Relaxed surfaces of Fe2NiPd (P4/mmm)

Miller indices refer to the conventional cell with roughly a = 3.7 Å, c = 3.6 Å. A slab's termination, or an adsorbate's site, needn't be the most stable one. Unless it was free, the lattice is the bulk crystal's, which may come from another functional.

A (111) slab (10 Fe, 5 Ni and 5 Pd atoms, net moment 35.9 μB), relaxed in r2SCAN:
20
Lattice="5.1882 0 0 2.5941 4.5216 0 0 0 22.7789" pbc="T T F"
Pd 2.594 3.104 7.118
Fe 1.325 0.844 7.165
Fe 3.863 0.844 7.165
Ni 5.188 3.159 7.252
Ni 2.594 1.498 9.222
Pd 5.188 1.503 9.26
Fe 3.876 3.756 9.287
Fe 6.5 3.756 9.287
Pd 2.594 0.057 11.389
Ni 5.188 0.057 11.389
Fe 3.891 2.318 11.389
Fe 6.485 2.318 11.389
Fe 1.282 0.879 13.492
Fe 3.906 0.879 13.492
Pd 2.594 3.132 13.519
Ni 5.188 3.137 13.557
Ni 2.594 1.476 15.527
Fe 3.919 3.791 15.613
Fe 6.457 3.791 15.613
Pd 5.188 1.531 15.661

A (101) slab (8 Fe, 4 Ni and 4 Pd atoms, net moment 28.9 μB), relaxed in r2SCAN with the first 8 atoms held:
16
Lattice="3.6686 0 0 0 5.2129 0 0 0 23.4022" pbc="T T F"
Ni 0 0.049 9.746
Fe 0 2.656 9.746
Fe 1.834 1.365 11.049
Pd 1.834 3.971 11.049
Fe 0 0.074 12.353
Ni 0 2.68 12.353
Pd 1.834 1.39 13.656
Fe 1.834 3.996 13.656
Fe 0 5.184 7.297
Ni 0 2.77 7.353
Pd 1.834 1.318 8.357
Fe 1.834 3.933 8.457
Fe 0 2.754 14.946
Ni 0 0.129 15.016
Fe 1.834 1.365 16.149
Pd 1.834 3.992 16.255

A (100) slab (6 Fe, 3 Ni and 3 Pd atoms, net moment 21.9 μB), relaxed in r2SCAN with the first 4 atoms held:
12
Lattice="3.6686 0 0 0 3.7035 0 0 0 23.4515" pbc="T T F"
Ni 0 0 10.809
Fe 1.834 1.852 10.809
Pd 1.834 0 12.643
Fe 0 1.852 12.643
Fe 1.834 1.852 7.123
Ni 0 0 7.211
Pd 1.834 0 8.97
Fe 0 1.852 8.961
Ni 0 0 14.5
Fe 1.834 1.852 14.474
Fe 0 1.852 16.117
Pd 1.834 0 16.353

A (001) slab (6 Fe, 3 Ni and 3 Pd atoms, net moment 21.8 μB), relaxed in r2SCAN with the first 4 atoms held:
12
Lattice="3.6686 0 0 0 3.6686 0 0 0 23.5387" pbc="T T F"
Ni 0 0 10.843
Pd 1.834 1.834 10.843
Fe 1.834 0 12.695
Fe 0 1.834 12.695
Pd 1.834 1.834 7.121
Ni 0 0 7.32
Fe 1.834 0 8.984
Fe 0 1.834 8.984
Pd 1.834 1.834 14.549
Ni 0 0 14.561
Fe 1.834 0 16.378
Fe 0 1.834 16.378
